Relaxed structures from a DFT study of the MnP-type NiSi(010) / 7 atomic planes of N-terminated rock-salt TaN(111) / MnP-type NiSi(010) junction

They can include metastable forms and reference structures, such as a clean host or a free molecule. Learned potentials proposed many of the starting structures, and made any amorphous part.

The stack (N40Ni82Si82Ta30), relaxed in r2SCAN under constraints:
234
Lattice="5.5084 0 0 0 15.4037 0 0 0 45" pbc="T T F"
Si 1.389 0.095 6.5
Ni 4.711 0.97 6.5
Si 3.208 2.663 6.5
Ni 5.395 3.538 6.5
Si 1.389 5.23 6.5
Ni 4.711 6.105 6.5
Si 3.208 7.797 6.5
Ni 5.395 8.672 6.5
Si 1.389 10.365 6.5
Ni 4.711 11.24 6.5
Si 3.208 12.932 6.5
Ni 5.395 13.807 6.5
Ni 2.64 1.052 8.179
Si 0.453 1.927 8.179
Ni 1.957 3.619 8.179
Si 4.143 4.494 8.179
Ni 2.64 6.186 8.179
Si 0.453 7.061 8.179
Ni 1.957 8.753 8.179
Si 4.143 9.629 8.179
Ni 2.64 11.321 8.179
Si 0.453 12.196 8.179
Ni 1.957 13.888 8.179
Si 4.143 14.763 8.179
Si 1.389 0.095 9.857
Ni 4.711 0.97 9.857
Si 3.208 2.663 9.857
Ni 5.395 3.538 9.857
Si 1.389 5.23 9.857
Ni 4.711 6.105 9.857
Si 3.208 7.797 9.857
Ni 5.395 8.672 9.857
Si 1.389 10.365 9.857
Ni 4.711 11.24 9.857
Si 3.208 12.932 9.857
Ni 5.395 13.807 9.857
Ni 2.658 1.044 11.519
Si 0.472 1.928 11.5
Ni 1.953 3.645 11.514
Si 4.121 4.531 11.5
Ni 2.629 6.224 11.521
Ni 1.95 13.853 11.517
Si 4.135 14.742 11.516
Si 0.441 7.087 11.554
Ni 1.964 8.771 11.56
Si 4.154 9.636 11.569
Ni 2.632 11.316 11.565
Si 0.442 12.157 11.552
Si 1.353 0.063 13.104
Si 3.268 2.687 13.114
Ni 5.385 3.55 13.102
Ni 4.741 0.957 13.163
Si 1.363 5.262 13.178
Ni 4.701 6.096 13.223
Si 3.2 12.943 13.243
Ni 5.385 13.779 13.177
Si 3.184 7.781 13.264
Ni 5.371 8.674 13.26
Si 1.399 10.361 13.287
Ni 4.73 11.247 13.283
Ni 2.655 1.082 14.594
Ni 1.929 3.59 14.663
Si 0.469 1.878 14.831
Si 4.146 14.834 14.843
Si 4.119 4.378 14.882
Ni 2.613 6.06 14.927
Ni 1.944 14.02 14.897
Si 0.417 7.024 14.973
Ni 1.933 8.697 14.975
Si 4.098 9.633 14.976
Ni 2.656 11.368 14.962
Si 0.504 12.299 14.968
Si 1.493 0.386 16.423
Ni 5.34 3.294 16.405
Si 1.456 4.846 16.47
Ni 4.79 5.898 16.519
Ni 4.794 11.299 16.5
Si 3.215 13.018 16.481
Ni 5.381 14.11 16.534
Si 3.028 7.506 16.575
Ni 5.216 8.584 16.561
Si 1.41 10.257 16.564
N 2.17 0.967 17.955
N 2.137 4.326 18.048
N 2.495 13.236 18.103
N 4.98 2.633 18.161
N 2.314 7.325 18.2
N 2.185 10.287 18.186
N 5.034 15.004 18.229
N 5.105 5.703 18.402
N 5.1 11.687 18.378
N 5.18 8.799 18.479
Ta 3.958 4.166 18.962
Ta 3.911 1.153 19.094
Ta 4.342 13.371 19.129
Ta 4.105 7.251 19.173
Ta 3.955 10.242 19.198
Ta 1.386 14.699 19.185
Ta 1.379 2.576 19.283
Ta 1.403 11.94 19.395
Ta 1.427 5.751 19.504
Ta 1.471 8.795 19.56
N 0.359 1.066 20.417
N 3.367 2.746 20.452
N 3.223 14.905 20.47
N 0.351 4.148 20.57
N 3.435 5.719 20.569
N 3.519 8.729 20.645
N 3.333 11.784 20.607
N 0.267 13.46 20.643
N 0.384 7.212 20.702
N 0.469 10.338 20.765
Ta 2.222 1.191 21.562
Ta 2.301 4.18 21.595
Ta 2.219 13.381 21.633
Ta 2.33 7.256 21.732
Ta 2.363 10.126 21.782
Ta 5.023 15.146 21.847
Ta 5.056 2.613 21.897
Ta 5.085 5.689 22.033
Ta 5.167 11.892 21.995
Ta 5.164 8.678 22.066
N 1.494 2.656 22.926
N 1.408 14.934 22.864
N 3.867 1.139 22.983
N 1.611 11.812 22.985
N 4.053 13.488 23.021
N 3.951 4.15 23.059
N 1.527 5.72 23.058
N 4.019 7.122 23.176
N 1.519 8.803 23.212
N 4.163 10.367 23.158
Ta 0.406 1.073 24.068
Ta 0.451 4.117 24.124
Ta 0.475 13.332 24.233
Ta 0.499 7.292 24.345
Ta 0.492 10.573 24.444
Ta 3.431 15.03 24.431
Ta 3.281 2.617 24.455
Ta 3.475 8.715 24.534
Ta 3.044 11.901 24.499
Ta 3.428 5.702 24.667
N 2.206 1.07 25.15
N 2.281 4.165 25.226
N 2.287 13.585 25.251
N 5.072 2.543 25.428
N 2.352 10.267 25.399
N 5.201 14.985 25.442
N 2.406 7.236 25.467
N 4.891 12.036 25.525
N 5.249 5.542 25.58
N 5.215 8.901 25.673
Ni 2.169 1.284 27.068
Si 4.358 2.363 27.054
Ni 2.596 3.971 27.109
Ni 2.004 11.162 27.094
Si 4.171 12.254 27.147
Ni 2.592 13.973 27.129
Si 0.468 15.015 27.065
Si 0.422 5.022 27.158
Ni 2.046 6.574 27.223
Si 0.385 9.482 27.205
Si 3.287 0.235 28.653
Ni 5.453 1.171 28.653
Si 1.461 2.844 28.656
Ni 4.772 3.808 28.702
Si 3.266 5.49 28.746
Ni 5.442 11.252 28.731
Si 1.374 12.973 28.66
Ni 4.73 13.904 28.666
Si 1.408 7.99 28.797
Si 3.239 10.438 28.785
Ni 5.457 6.278 28.965
Ni 4.731 8.786 29.034
Ni 2.655 14.025 30.345
Si 0.478 14.911 30.341
Ni 2.014 1.194 30.368
Si 4.201 2.087 30.364
Ni 2.685 3.772 30.405
Si 0.514 4.606 30.45
Si 4.186 12.329 30.385
Ni 2.001 6.318 30.526
Si 4.117 7.181 30.515
Ni 2.644 8.911 30.465
Si 0.525 9.805 30.524
Ni 2 11.493 30.451
Si 3.232 0.232 32.059
Ni 5.421 1.097 32.068
Si 1.436 2.781 32.074
Ni 4.757 3.644 32.107
Si 3.265 5.337 32.128
Ni 5.433 6.224 32.114
Si 1.405 7.941 32.128
Ni 4.728 8.824 32.109
Si 3.251 10.53 32.112
Ni 5.435 11.419 32.111
Si 1.436 13.115 32.076
Ni 4.754 13.955 32.063
Ni 1.991 1.196 33.771
Si 4.178 2.071 33.771
Ni 2.675 3.763 33.771
Si 0.488 4.638 33.771
Ni 1.991 6.33 33.771
Si 4.178 7.205 33.771
Ni 2.675 8.898 33.771
Si 0.488 9.773 33.771
Ni 1.991 11.465 33.771
Si 4.178 12.34 33.771
Ni 2.675 14.032 33.771
Si 0.488 14.907 33.771
Si 3.242 0.24 35.449
Ni 5.429 1.115 35.449
Si 1.424 2.807 35.449
Ni 4.745 3.682 35.449
Si 3.242 5.374 35.449
Ni 5.429 6.249 35.449
Si 1.424 7.941 35.449
Ni 4.745 8.816 35.449
Si 3.242 10.509 35.449
Ni 5.429 11.384 35.449
Si 1.424 13.076 35.449
Ni 4.745 13.951 35.449
Ni 1.991 1.196 37.128
Si 4.178 2.071 37.128
Ni 2.675 3.763 37.128
Si 0.488 4.638 37.128
Ni 1.991 6.33 37.128
Si 4.178 7.205 37.128
Ni 2.675 8.898 37.128
Si 0.488 9.773 37.128
Ni 1.991 11.465 37.128
Si 4.178 12.34 37.128
Ni 2.675 14.032 37.128
Si 0.488 14.907 37.128

The stack (N40Ni82Si82Ta30), relaxed in r2SCAN under constraints:
234
Lattice="5.5084 0 0 0 15.4037 0 0 0 45" pbc="T T F"
Si 1.389 0.095 6.5
Ni 4.711 0.97 6.5
Si 3.208 2.663 6.5
Ni 5.395 3.538 6.5
Si 1.389 5.23 6.5
Ni 4.711 6.105 6.5
Si 3.208 7.797 6.5
Ni 5.395 8.672 6.5
Si 1.389 10.365 6.5
Ni 4.711 11.24 6.5
Si 3.208 12.932 6.5
Ni 5.395 13.807 6.5
Ni 2.64 1.052 8.179
Si 0.453 1.927 8.179
Ni 1.957 3.619 8.179
Si 4.143 4.494 8.179
Ni 2.64 6.186 8.179
Si 0.453 7.061 8.179
Ni 1.957 8.753 8.179
Si 4.143 9.629 8.179
Ni 2.64 11.321 8.179
Si 0.453 12.196 8.179
Ni 1.957 13.888 8.179
Si 4.143 14.763 8.179
Si 1.389 0.095 9.857
Ni 4.711 0.97 9.857
Si 3.208 2.663 9.857
Ni 5.395 3.538 9.857
Si 1.389 5.23 9.857
Ni 4.711 6.105 9.857
Si 3.208 7.797 9.857
Ni 5.395 8.672 9.857
Si 1.389 10.365 9.857
Ni 4.711 11.24 9.857
Si 3.208 12.932 9.857
Ni 5.395 13.807 9.857
Ni 2.655 1.05 11.517
Si 0.472 1.936 11.496
Ni 1.955 3.649 11.509
Si 4.125 4.535 11.502
Ni 2.631 6.226 11.522
Ni 1.944 13.851 11.509
Si 4.126 14.741 11.51
Si 0.442 7.089 11.556
Ni 1.967 8.768 11.563
Si 4.159 9.631 11.573
Ni 2.634 11.309 11.564
Si 0.442 12.149 11.553
Si 1.336 0.065 13.089
Ni 4.73 0.963 13.146
Si 3.267 2.698 13.116
Ni 5.389 3.555 13.104
Si 1.38 5.26 13.186
Ni 4.708 6.101 13.227
Si 3.203 12.936 13.226
Ni 5.38 13.772 13.157
Si 3.188 7.783 13.275
Ni 5.373 8.669 13.276
Si 1.401 10.352 13.288
Ni 4.733 11.236 13.285
Ni 2.633 1.084 14.576
Ni 1.935 3.584 14.682
Si 0.453 1.863 14.835
Si 4.116 14.839 14.804
Si 4.138 4.393 14.881
Ni 2.628 6.07 14.944
Ni 2.656 11.374 14.944
Ni 1.935 14.004 14.857
Si 0.452 7.017 14.967
Ni 1.945 8.694 14.991
Si 4.104 9.642 15
Si 0.503 12.285 14.963
Si 1.475 0.326 16.396
Ni 5.363 3.3 16.402
Ni 5.362 14.077 16.447
Si 1.551 4.809 16.509
Ni 4.862 5.889 16.512
Ni 4.784 11.328 16.503
Si 3.202 13.025 16.471
Si 3.135 7.525 16.59
Ni 5.264 8.594 16.566
Si 1.444 10.281 16.567
N 2.069 0.903 17.973
N 4.76 2.579 18.106
N 2.111 4.351 18.139
N 2.396 13.231 18.058
N 2.32 7.344 18.182
N 2.116 10.311 18.216
N 4.921 14.814 18.216
N 4.826 5.819 18.425
N 4.926 11.75 18.411
N 4.883 8.8 18.462
Ta 0.189 4.097 18.961
Ta 0.501 13.354 18.996
Ta 2.881 2.498 19.103
Ta 0.473 7.295 19.117
Ta 0.332 1.087 19.239
Ta 3.124 14.788 19.336
Ta 3.041 5.792 19.531
Ta 3.039 8.826 19.544
Ta 0.447 10.284 19.453
Ta 3.104 11.805 19.455
N 3.969 1.012 20.435
N 1.215 2.9 20.386
N 4.02 4.119 20.465
N 4.215 13.35 20.526
N 1.123 14.813 20.486
N 1.044 5.756 20.605
N 1.14 11.91 20.626
N 4.132 7.311 20.734
N 1.046 8.685 20.704
N 4.113 10.296 20.774
Ta 2.006 1.152 21.485
Ta 4.932 2.556 21.524
Ta 2.224 4.287 21.739
Ta 2.246 13.347 21.697
Ta 2.169 7.291 21.76
Ta 2.173 10.29 21.774
Ta 4.831 5.661 21.927
Ta 4.821 14.887 21.88
Ta 4.815 11.944 21.974
Ta 4.869 8.769 22.17
N 3.138 2.582 22.816
N 2.842 15.026 22.845
N 0.331 1.137 22.945
N 0.341 4.018 22.981
N 2.824 5.758 23.105
N 0.385 10.446 23.118
N 2.984 11.798 23.142
N 0.484 13.414 23.054
N 0.43 7.138 23.185
N 2.907 8.802 23.225
Ta 3.959 4.195 24.138
Ta 3.963 0.935 24.167
Ta 4 13.558 24.182
Ta 3.975 7.104 24.31
Ta 1.013 2.608 24.447
Ta 1.342 14.857 24.398
Ta 1.007 8.868 24.544
Ta 4.047 10.255 24.474
Ta 1.267 5.798 24.605
Ta 1.045 11.753 24.621
N 2.183 1.155 25.134
N 2.142 4.038 25.186
N 2.173 13.343 25.269
N 4.743 2.592 25.393
N 5.046 15.092 25.432
N 4.94 5.507 25.508
N 2.169 7.285 25.462
N 2.108 10.329 25.512
N 4.775 12.043 25.573
N 4.725 8.617 25.718
Si 4.004 2.59 27.042
Ni 2.354 0.919 27.063
Ni 1.866 3.642 27.081
Si 0.184 5.286 27.132
Si 0.22 15.25 27.073
Ni 2.394 6.33 27.159
Si 4.013 8.047 27.239
Si 4.11 12.558 27.151
Ni 1.931 13.605 27.154
Ni 2.487 11.002 27.251
Ni 4.543 1.026 28.649
Si 1.207 1.958 28.634
Ni 5.235 3.653 28.67
Si 3.065 4.575 28.677
Ni 4.512 6.31 28.741
Si 1.215 12.078 28.747
Ni 5.236 13.786 28.698
Si 3.05 14.757 28.669
Si 1.197 7.117 28.833
Si 3.076 9.581 28.82
Ni 4.535 11.302 28.967
Ni 5.241 8.781 29.058
Si 3.988 2.666 30.35
Si 0.277 0.093 30.362
Ni 2.46 0.981 30.37
Ni 1.803 3.538 30.372
Si 0.271 5.23 30.396
Si 3.974 12.976 30.446
Ni 1.801 13.813 30.396
Ni 2.463 6.074 30.467
Si 3.94 7.762 30.54
Ni 1.824 8.665 30.48
Si 0.362 10.398 30.518
Ni 2.479 11.263 30.527
Ni 4.559 1.073 32.07
Si 1.237 1.933 32.071
Ni 5.224 3.617 32.074
Si 3.036 4.457 32.088
Ni 4.539 6.154 32.125
Si 1.214 7.043 32.121
Ni 5.252 8.754 32.116
Si 3.068 9.64 32.136
Ni 4.552 11.355 32.117
Si 1.214 12.245 32.128
Ni 5.228 13.934 32.113
Si 3.037 14.792 32.078
Si 0.294 0.101 33.777
Ni 2.481 0.976 33.777
Si 3.984 2.668 33.777
Ni 1.797 3.543 33.777
Si 0.294 5.235 33.777
Ni 2.481 6.111 33.777
Si 3.984 7.803 33.777
Ni 1.797 8.678 33.777
Si 0.294 10.37 33.777
Ni 2.481 11.245 33.777
Si 3.984 12.937 33.777
Ni 1.797 13.812 33.777
Ni 4.551 1.057 35.456
Si 1.229 1.932 35.456
Ni 5.235 3.624 35.456
Si 3.048 4.499 35.456
Ni 4.551 6.192 35.456
Si 1.229 7.067 35.456
Ni 5.235 8.759 35.456
Si 3.048 9.634 35.456
Ni 4.551 11.326 35.456
Si 1.229 12.201 35.456
Ni 5.235 13.894 35.456
Si 3.048 14.769 35.456
Si 0.294 0.101 37.135
Ni 2.481 0.976 37.135
Si 3.984 2.668 37.135
Ni 1.797 3.543 37.135
Si 0.294 5.235 37.135
Ni 2.481 6.111 37.135
Si 3.984 7.803 37.135
Ni 1.797 8.678 37.135
Si 0.294 10.37 37.135
Ni 2.481 11.245 37.135
Si 3.984 12.937 37.135
Ni 1.797 13.812 37.135

The stack (N40Ni82Si82Ta30), relaxed in r2SCAN under constraints:
234
Lattice="5.5084 0 0 0 15.4037 0 0 0 45" pbc="T T F"
Si 4.936 1.612 6.5
Ni 2.749 2.487 6.5
Si 1.246 4.179 6.5
Ni 3.433 5.055 6.5
Si 4.936 6.747 6.5
Ni 2.749 7.622 6.5
Si 1.246 9.314 6.5
Ni 3.433 10.189 6.5
Si 4.936 11.881 6.5
Ni 2.749 12.756 6.5
Si 1.246 14.449 6.5
Ni 3.433 15.324 6.5
Ni 5.503 0.001 8.179
Si 2.182 0.876 8.179
Ni 0.678 2.568 8.179
Si 4 3.443 8.179
Ni 5.503 5.136 8.179
Si 2.182 6.011 8.179
Ni 0.678 7.703 8.179
Si 4 8.578 8.179
Ni 5.503 10.27 8.179
Si 2.182 11.145 8.179
Ni 0.678 12.838 8.179
Si 4 13.713 8.179
Si 4.936 1.612 9.857
Ni 2.749 2.487 9.857
Si 1.246 4.179 9.857
Ni 3.433 5.055 9.857
Si 4.936 6.747 9.857
Ni 2.749 7.622 9.857
Si 1.246 9.314 9.857
Ni 3.433 10.189 9.857
Si 4.936 11.881 9.857
Ni 2.749 12.756 9.857
Si 1.246 14.449 9.857
Ni 3.433 15.324 9.857
Ni 0.001 0.018 11.511
Si 2.162 0.906 11.488
Ni 0.673 2.61 11.503
Si 3.998 3.478 11.534
Ni 5.496 10.248 11.534
Si 2.179 11.115 11.529
Ni 0.695 12.813 11.515
Si 4.029 13.7 11.497
Ni 5.506 5.159 11.556
Si 2.183 6.023 11.568
Ni 0.655 7.703 11.572
Si 3.973 8.562 11.573
Si 4.915 1.648 13.143
Si 1.349 14.446 13.079
Ni 3.461 15.327 13.091
Ni 2.732 2.486 13.16
Ni 3.403 10.187 13.226
Si 4.91 11.875 13.161
Ni 2.784 12.744 13.16
Si 1.211 4.157 13.263
Ni 3.39 5.047 13.258
Si 4.918 6.731 13.285
Ni 2.739 7.628 13.29
Si 1.212 9.33 13.269
Ni 0.079 15.401 14.591
Ni 0.689 12.918 14.687
Si 2.234 0.79 14.823
Ni 0.634 2.416 14.891
Si 3.952 3.352 14.941
Ni 5.453 10.389 14.929
Si 2.132 11.248 14.871
Si 4.047 13.838 14.856
Ni 5.448 5.022 14.98
Si 2.105 6.001 14.979
Ni 0.646 7.727 14.962
Si 4.004 8.648 14.995
Si 4.903 1.026 16.394
Si 4.979 12.122 16.429
Ni 2.859 2.174 16.45
Si 4.943 6.588 16.543
Ni 2.774 7.648 16.533
Ni 3.299 10.356 16.498
Ni 2.811 12.917 16.462
Si 1.081 3.807 16.57
Ni 3.225 4.914 16.562
Si 1.117 9.323 16.555
N 5.412 0.5 18.04
N 2.683 14.152 18.005
N 0.197 3.552 18.114
N 0.23 9.492 18.114
N 0.043 12.51 18.067
N 0.075 6.536 18.2
N 2.67 1.972 18.332
N 2.753 10.979 18.261
N 2.705 4.973 18.415
N 2.702 8.009 18.439
Ta 3.537 0.278 18.906
Ta 3.66 12.628 18.972
Ta 3.85 3.458 19.07
Ta 3.77 6.494 19.171
Ta 3.881 9.518 19.179
Ta 0.841 14.181 19.274
Ta 0.867 1.936 19.409
Ta 0.917 11.056 19.41
Ta 0.877 4.997 19.519
Ta 0.887 8.047 19.522
N 1.968 0.329 20.405
N 2 12.656 20.419
N 4.394 14.241 20.382
N 4.392 1.901 20.497
N 4.421 11.122 20.518
N 1.97 3.452 20.598
N 4.367 4.955 20.608
N 2.016 9.563 20.613
N 1.937 6.512 20.721
N 4.382 8.004 20.658
Ta 0.003 0.376 21.567
Ta 0.017 12.675 21.555
Ta 5.493 3.448 21.682
Ta 5.488 6.484 21.725
Ta 0.017 9.558 21.713
Ta 2.665 1.871 21.845
Ta 2.636 14.208 21.775
Ta 2.66 11.138 21.911
Ta 2.637 4.932 22.03
Ta 2.644 8.066 22.061
N 3.771 0.324 22.928
N 3.77 12.703 22.94
N 0.669 14.198 22.884
N 0.656 1.866 22.968
N 0.657 11.153 23.004
N 3.767 3.366 23.056
N 0.703 5.003 23.119
N 3.705 6.475 23.107
N 3.786 9.634 23.08
N 0.679 8.009 23.152
Ta 1.769 0.31 24.023
Ta 1.764 3.328 24.126
Ta 1.778 12.698 24.066
Ta 1.788 9.68 24.188
Ta 1.785 6.527 24.395
Ta 4.33 14.198 24.393
Ta 4.494 1.901 24.504
Ta 4.296 7.974 24.543
Ta 4.55 11.073 24.501
Ta 4.283 5.022 24.57
N 5.487 0.284 25.122
N 5.447 3.445 25.233
N 5.464 12.754 25.187
N 2.637 1.747 25.383
N 5.464 9.554 25.357
N 2.711 11.277 25.419
N 2.509 14.222 25.397
N 5.346 6.501 25.461
N 2.487 4.772 25.573
N 2.499 8.194 25.656
Ni 0.009 0.5 27.035
Si 3.33 1.575 27.022
Ni 5.075 13.172 27.046
Si 1.707 14.232 27.007
Ni 5.091 3.193 27.092
Si 1.787 4.251 27.13
Ni 0.12 10.485 27.081
Si 3.411 11.497 27.055
Ni 0.156 5.791 27.197
Si 1.747 8.764 27.162
Ni 2.227 0.382 28.612
Si 0.723 2.06 28.628
Si 0.767 12.217 28.632
Ni 2.934 13.13 28.617
Si 4.396 14.843 28.606
Ni 2.917 3.027 28.673
Si 4.412 4.725 28.712
Si 0.779 7.237 28.742
Ni 2.229 10.493 28.68
Si 4.428 9.692 28.757
Ni 2.224 5.51 28.938
Ni 2.951 8.027 28.993
Ni 0.155 0.417 30.326
Si 3.478 1.308 30.324
Si 3.481 11.564 30.347
Ni 5.012 13.257 30.323
Si 1.689 14.135 30.302
Ni 4.995 2.997 30.364
Si 1.656 3.835 30.413
Ni 5.041 8.147 30.416
Ni 0.167 10.727 30.418
Ni 0.172 5.552 30.482
Si 3.568 6.421 30.474
Si 1.651 9.043 30.481
Ni 2.257 0.327 32.031
Si 0.734 2.01 32.034
Si 0.736 12.344 32.042
Ni 2.924 13.186 32.027
Si 4.444 14.869 32.025
Ni 2.924 2.875 32.068
Si 4.418 4.569 32.085
Ni 2.248 5.457 32.071
Si 0.764 7.173 32.085
Ni 2.953 8.057 32.07
Si 4.427 9.76 32.074
Ni 2.242 10.648 32.077
Ni 0.18 0.428 33.733
Si 3.501 1.303 33.733
Ni 5.004 2.995 33.733
Si 1.683 3.87 33.733
Ni 0.18 5.562 33.733
Si 3.501 6.437 33.733
Ni 5.004 8.129 33.733
Si 1.683 9.005 33.733
Ni 0.18 10.697 33.733
Si 3.501 11.572 33.733
Ni 5.004 13.264 33.733
Si 1.683 14.139 33.733
Ni 2.25 0.346 35.411
Si 0.747 2.039 35.411
Ni 2.934 2.914 35.411
Si 4.437 4.606 35.411
Ni 2.25 5.481 35.411
Si 0.747 7.173 35.411
Ni 2.934 8.048 35.411
Si 4.437 9.741 35.411
Ni 2.25 10.616 35.411
Si 0.747 12.308 35.411
Ni 2.934 13.183 35.411
Si 4.437 14.875 35.411
Ni 0.18 0.428 37.09
Si 3.501 1.303 37.09
Ni 5.004 2.995 37.09
Si 1.683 3.87 37.09
Ni 0.18 5.562 37.09
Si 3.501 6.437 37.09
Ni 5.004 8.129 37.09
Si 1.683 9.005 37.09
Ni 0.18 10.697 37.09
Si 3.501 11.572 37.09
Ni 5.004 13.264 37.09
Si 1.683 14.139 37.09

The stack (N40Ni83Si83Ta30), relaxed in r2SCAN under constraints:
236
Lattice="5.5084 0 0 0 15.4037 0 0 0 45" pbc="T T F"
Si 3.19 0.103 6.5
Ni 5.377 0.978 6.5
Si 1.372 2.67 6.5
Ni 4.693 3.545 6.5
Si 3.19 5.237 6.5
Ni 5.377 6.112 6.5
Si 1.372 7.805 6.5
Ni 4.693 8.68 6.5
Si 3.19 10.372 6.5
Ni 5.377 11.247 6.5
Si 1.372 12.939 6.5
Ni 4.693 13.814 6.5
Ni 1.939 1.059 8.179
Si 4.126 1.934 8.179
Ni 2.623 3.626 8.179
Si 0.436 4.501 8.179
Ni 1.939 6.194 8.179
Si 4.126 7.069 8.179
Ni 2.623 8.761 8.179
Si 0.436 9.636 8.179
Ni 1.939 11.328 8.179
Si 4.126 12.203 8.179
Ni 2.623 13.896 8.179
Si 0.436 14.771 8.179
Si 3.19 0.103 9.857
Ni 5.377 0.978 9.857
Si 1.372 2.67 9.857
Ni 4.693 3.545 9.857
Si 3.19 5.237 9.857
Ni 5.377 6.112 9.857
Si 1.372 7.805 9.857
Ni 4.693 8.68 9.857
Si 3.19 10.372 9.857
Ni 5.377 11.247 9.857
Si 1.372 12.939 9.857
Ni 4.693 13.814 9.857
Ni 1.927 6.154 11.522
Si 4.1 7.024 11.51
Ni 2.633 8.749 11.514
Si 0.469 9.634 11.493
Ni 1.946 11.356 11.525
Si 4.11 12.247 11.5
Ni 2.619 13.943 11.519
Si 0.433 14.813 11.54
Ni 1.955 1.083 11.565
Si 4.144 1.939 11.571
Ni 2.612 3.612 11.561
Si 0.423 4.451 11.551
Si 1.327 7.756 13.127
Ni 4.701 8.639 13.104
Si 3.275 10.384 13.109
Ni 5.398 11.279 13.098
Si 3.156 5.201 13.246
Ni 5.357 6.06 13.165
Si 1.365 13.02 13.185
Ni 4.695 13.845 13.197
Si 3.176 0.117 13.281
Ni 5.365 0.991 13.282
Si 1.395 2.668 13.31
Ni 4.706 3.534 13.283
Ni 2.645 8.72 14.677
Si 0.475 9.65 14.75
Ni 1.926 11.337 14.657
Si 4.107 7.024 14.825
Ni 1.908 6.25 14.904
Si 4.223 12.234 14.879
Si 0.455 14.76 14.947
Ni 1.949 1.023 15.007
Si 4.11 1.968 15.034
Ni 2.614 3.66 15.019
Si 0.438 4.56 14.988
Ni 2.631 13.817 14.952
Si 3.222 10.304 16.116
Ni 4.765 8.642 16.261
Ni 5.337 11.089 16.435
Ni 5.318 6.254 16.533
Si 1.446 7.988 16.479
Ni 5.297 0.903 16.597
Si 1.419 2.56 16.645
Ni 4.734 3.649 16.596
Si 3.094 5.327 16.582
Si 1.559 12.555 16.587
Ni 4.974 13.677 16.584
Si 3.204 15.257 16.566
N 2.056 8.528 18.111
N 2.409 5.591 18.223
N 2.494 15.04 18.21
N 2.145 2.572 18.302
N 4.986 7.143 18.27
N 2.184 12.142 18.261
N 5.062 4.076 18.441
N 5 10.479 18.351
N 4.986 1.112 18.506
N 4.938 13.483 18.521
Ta 3.056 10.287 18.652
Ta 0.606 15.003 18.93
Ta 3.229 4.026 19.269
Ta 0.438 5.625 19.412
Ta 3.264 7.228 19.371
Ta 0.278 8.78 19.402
Ta 3.222 13.47 19.542
Ta 3.22 1.137 19.593
Ta 0.367 11.897 19.587
Ta 0.45 2.602 19.67
N 3.883 9.034 20.395
N 1.521 10.37 20.411
N 1.329 0.852 20.625
N 1.569 4.222 20.638
N 1.376 7.164 20.624
N 4.04 5.667 20.668
N 1.354 13.6 20.664
N 4.06 2.705 20.836
N 3.974 11.93 20.759
N 4.055 14.95 20.889
Ta 4.933 7.43 21.668
Ta 2.175 8.859 21.681
Ta 5.02 10.269 21.717
Ta 5.129 1.125 21.911
Ta 5.168 4.179 21.879
Ta 2.161 2.589 21.958
Ta 2.152 11.856 21.975
Ta 5.166 13.435 21.965
Ta 2.185 5.655 22.075
Ta 2.17 15.014 22.173
N 0.203 5.843 23.014
N 3.171 7.313 23.073
N 0.451 8.797 23.082
N 3.171 10.232 23.091
N 0.162 11.803 23.131
N 3.268 1.195 23.218
N 3.294 4.15 23.174
N 3.257 13.389 23.227
N 0.372 2.595 23.305
N 0.252 14.99 23.354
Ta 1.336 4.329 24.336
Ta 1.324 7.112 24.33
Ta 1.273 10.438 24.325
Ta 1.307 13.255 24.424
Ta 4.239 5.659 24.539
Ta 3.896 8.792 24.55
Ta 1.404 0.978 24.603
Ta 4.161 11.976 24.605
Ta 3.925 2.517 24.724
Ta 3.826 15.03 24.657
N 5.024 7.356 25.305
N 4.988 10.231 25.347
N 5.014 4.109 25.402
N 2.115 8.791 25.509
N 5.007 13.451 25.545
N 4.959 1.071 25.613
N 2.405 5.832 25.568
N 2.347 11.698 25.613
N 2.143 2.777 25.671
N 2.078 14.774 25.845
Si 3.105 5.99 27.209
Ni 5.25 7.078 27.206
Si 1.387 8.763 27.168
Ni 4.746 9.799 27.23
Si 3.1 11.48 27.241
Si 1.488 3.288 27.267
Ni 4.819 4.353 27.287
Ni 5.276 12.511 27.255
Ni 5.363 1.734 27.353
Si 1.385 14.202 27.364
Ni 2.616 4.519 28.821
Si 0.44 5.498 28.798
Ni 1.921 7.184 28.768
Si 4.083 8.117 28.768
Ni 2.613 9.829 28.786
Si 0.443 10.75 28.799
Si 0.447 0.335 28.945
Si 4.109 2.813 28.868
Ni 1.893 12.469 28.861
Si 4.094 13.275 28.946
Ni 1.917 2.043 29.087
Ni 2.618 14.934 29.177
Ni 4.688 4.558 30.517
Si 3.164 6.244 30.483
Ni 5.349 7.137 30.488
Si 1.37 8.824 30.469
Ni 4.692 9.699 30.49
Si 3.159 11.391 30.518
Si 3.248 1.144 30.643
Si 1.353 3.719 30.569
Ni 5.349 12.231 30.594
Ni 4.711 14.815 30.604
Ni 5.368 2.009 30.657
Si 1.32 13.916 30.662
Ni 1.932 2.104 32.243
Ni 2.605 4.683 32.234
Si 0.415 5.542 32.198
Ni 1.939 7.226 32.192
Si 4.127 8.088 32.191
Ni 2.603 9.771 32.196
Si 0.415 10.611 32.211
Ni 1.918 12.308 32.248
Si 4.101 13.197 32.247
Ni 2.63 14.906 32.24
Si 0.448 0.387 32.261
Si 4.101 2.994 32.252
Si 3.181 1.119 33.901
Ni 5.368 1.994 33.901
Si 1.363 3.687 33.901
Ni 4.684 4.562 33.901
Si 3.181 6.254 33.901
Ni 5.368 7.129 33.901
Si 1.363 8.821 33.901
Ni 4.684 9.696 33.901
Si 3.181 11.388 33.901
Ni 5.368 12.263 33.901
Si 1.363 13.956 33.901
Ni 4.684 14.831 33.901
Si 0.427 0.383 35.58
Ni 1.93 2.075 35.58
Si 4.117 2.95 35.58
Ni 2.614 4.643 35.58
Si 0.427 5.518 35.58
Ni 1.93 7.21 35.58
Si 4.117 8.085 35.58
Ni 2.614 9.777 35.58
Si 0.427 10.652 35.58
Ni 1.93 12.345 35.58
Si 4.117 13.22 35.58
Ni 2.614 14.912 35.58
Si 3.181 1.119 37.259
Ni 5.368 1.994 37.259
Si 1.363 3.687 37.259
Ni 4.684 4.562 37.259
Si 3.181 6.254 37.259
Ni 5.368 7.129 37.259
Si 1.363 8.821 37.259
Ni 4.684 9.696 37.259
Si 3.181 11.388 37.259
Ni 5.368 12.263 37.259
Si 1.363 13.956 37.259
Ni 4.684 14.831 37.259
